Relaxed structures: P63/m Sr3GaN3(0001) on Fm-3m CdF2(111)

1 cell of Sr3GaN3(0001) on 4 of CdF2(111), with [1-210] along [10-1]; the film is strained by +0.8% and +0.8% in the plane and −0.4% along its normal. The learned potential PET-MAD placed the film on the substrate, for up to three pairs of terminations. DFT then relaxed up to 6 Å on each side of the interface, with the rest of the substrate held and the rest of the film rigid, and the same atoms of each slab alone.

The interface (24 Cd, 48 F, 9 Ga, 27 N and 27 Sr atoms), relaxed in r2SCAN+rVV10:
135
Lattice="7.6063 0 0 -3.8031 6.5872 0 0 0 53.76" pbc="T T F"
F 0.002 0.004 6.565
F 3.805 0.004 6.565
F -1.9 3.297 6.565
F 1.903 3.297 6.565
Cd 1.905 1.1 7.343
Cd 5.708 1.1 7.343
Cd 0.004 4.394 7.343
Cd 3.807 4.394 7.343
F 0.002 2.197 8.139
F 3.805 2.197 8.139
F -1.899 5.491 8.139
F 1.904 5.491 8.139
F 1.903 1.099 9.682
F 5.706 1.099 9.682
F 0.001 4.393 9.682
F 3.804 4.393 9.682
Cd 0.001 2.196 10.445
Cd 3.804 2.196 10.445
Cd -1.901 5.489 10.445
Cd 1.902 5.489 10.445
F 0 0 11.228
F 3.803 0 11.228
F -1.902 3.293 11.228
F 1.901 3.293 11.228
F 0 2.196 12.767
F 3.803 2.196 12.767
F -1.902 5.489 12.767
F 1.902 5.489 12.767
Cd 0 0 13.543
Cd 3.803 0 13.543
Cd -1.902 3.294 13.543
Cd 1.902 3.294 13.543
F 1.902 1.098 14.319
F 5.705 1.098 14.319
F 0 4.391 14.319
F 3.803 4.391 14.319
F 0 0 15.872
F 3.803 0 15.872
F -1.902 3.294 15.872
F 1.902 3.294 15.872
Cd 1.902 1.098 16.648
Cd 5.705 1.098 16.648
Cd 0 4.391 16.648
Cd 3.803 4.391 16.648
F 0 2.196 17.425
F 3.803 2.196 17.425
F -1.902 5.489 17.425
F 1.902 5.489 17.425
F 5.764 1.117 18.943
F 3.675 4.352 18.935
F 1.875 1.206 18.959
F 0.152 4.281 19.129
Cd 3.791 2.205 19.689
Cd -1.827 5.564 19.712
Cd -0.007 2.111 19.758
Cd 1.948 5.514 19.892
F 3.874 0.111 20.333
F 5.569 3.373 20.386
F -3.715 6.466 20.462
F 2.249 3.198 21.079
F -0.573 1.858 21.887
F -1.489 5.549 21.939
F 1.764 5.727 22.288
Cd -1.919 3.469 22.579
F 4.134 1.865 23.066
Cd 2.383 3.476 23.311
F 4.14 4.926 23.315
Cd 7.063 0.419 23.425
F 0.171 3.764 23.373
Cd -0.132 6.146 23.444
F 1.681 1.146 24.308
F 5.615 3.352 24.867
N 6.636 0.518 25.604
Sr 4.077 1.754 25.65
Sr 0.176 2.871 25.65
N 2.557 3.84 25.645
Sr -2.705 5.474 25.641
Ga 1.766 5.54 25.624
N -0.109 5.792 25.66
Sr 6.897 0.702 28.303
N 4.465 1.832 28.309
N -0.126 3.183 28.31
Ga 5.581 3.382 28.294
Sr 2.601 3.565 28.31
N -2.811 5.127 28.301
Sr -0.374 5.868 28.301
N 6.67 0.553 30.974
Sr 4.211 1.664 30.973
Sr 0.144 3.053 30.975
N 2.586 3.852 30.977
Sr -2.826 5.425 30.976
Ga 1.779 5.577 30.975
N -0.118 5.737 30.974
Sr 6.949 0.704 33.665
N 4.492 1.819 33.664
N -0.129 3.217 33.666
Ga 5.581 3.381 33.665
Sr 2.579 3.534 33.666
N -2.833 5.107 33.665
Sr -0.392 5.905 33.665
N 6.67 0.553 36.355
Sr 4.211 1.664 36.354
Sr 0.144 3.053 36.356
N 2.586 3.852 36.358
Sr -2.826 5.425 36.357
Ga 1.779 5.577 36.356
N -0.118 5.737 36.355
Sr 6.949 0.704 39.046
N 4.492 1.819 39.046
N -0.129 3.217 39.048
Ga 5.581 3.381 39.046
Sr 2.579 3.534 39.047
N -2.833 5.107 39.046
Sr -0.392 5.905 39.046
N 6.67 0.553 41.736
Sr 4.211 1.664 41.735
Sr 0.144 3.053 41.737
N 2.586 3.852 41.739
Sr -2.826 5.425 41.739
Ga 1.779 5.577 41.737
N -0.118 5.737 41.736
Sr 6.916 0.706 44.414
N 4.454 1.834 44.439
N -0.126 3.176 44.44
Sr 2.596 3.562 44.415
N -2.802 5.128 44.438
Sr -0.378 5.877 44.415
Ga 5.579 3.379 44.451
N 6.626 0.598 47.033
Sr 4.166 1.605 47.049
Sr 0.217 3.042 47.049
N 2.653 3.856 47.039
N -0.144 5.67 47.034
Sr -2.855 5.489 47.052
Ga 1.778 5.571 47.205

The strained slab of P63/m Sr3GaN3(0001) alone (9 Ga, 27 N and 27 Sr atoms), relaxed in r2SCAN+rVV10:
63
Lattice="7.6063 0 0 -3.8031 6.5872 0 0 0 35.84" pbc="T T F"
Ga 1.792 5.584 7.091
Sr 4.193 1.61 7.229
Sr 0.23 3.062 7.229
Sr -2.849 5.491 7.228
N 6.637 0.607 7.254
N 2.667 3.876 7.254
N -0.124 5.679 7.254
N 4.475 1.839 9.841
N -0.108 3.193 9.841
Ga 5.596 3.388 9.828
N -2.792 5.133 9.841
Sr 6.92 0.714 9.86
Sr 2.619 3.58 9.86
Sr -0.356 5.87 9.86
N 6.686 0.559 12.539
Sr 4.227 1.671 12.538
Sr 0.161 3.06 12.54
N 2.602 3.859 12.541
Sr -2.81 5.432 12.541
Ga 1.795 5.583 12.539
N -0.102 5.744 12.538
Sr 6.965 0.711 15.229
N 4.508 1.825 15.229
N -0.112 3.224 15.231
Ga 5.597 3.388 15.23
Sr 2.596 3.541 15.231
N -2.817 5.114 15.23
Sr -0.376 5.912 15.23
N 6.686 0.559 17.92
Sr 4.227 1.671 17.919
Sr 0.161 3.06 17.921
N 2.602 3.859 17.922
Sr -2.81 5.432 17.922
Ga 1.795 5.583 17.92
N -0.102 5.744 17.919
Sr 6.965 0.711 20.61
N 4.508 1.825 20.61
N -0.112 3.224 20.612
Ga 5.597 3.388 20.611
Sr 2.596 3.541 20.612
N -2.817 5.114 20.611
Sr -0.376 5.912 20.611
N 6.686 0.559 23.301
Sr 4.227 1.671 23.3
Sr 0.161 3.06 23.302
N 2.602 3.859 23.304
Sr -2.81 5.432 23.303
Ga 1.795 5.583 23.302
N -0.102 5.744 23.301
Sr 6.933 0.712 25.979
N 4.47 1.841 26.004
N -0.11 3.183 26.004
Ga 5.595 3.386 26.015
Sr 2.613 3.569 25.98
N -2.786 5.134 26.003
Sr -0.362 5.884 25.98
N 6.643 0.605 28.598
Sr 4.182 1.612 28.613
Sr 0.233 3.049 28.614
N 2.669 3.863 28.604
Sr -2.839 5.496 28.617
N -0.128 5.677 28.599
Ga 1.794 5.578 28.77
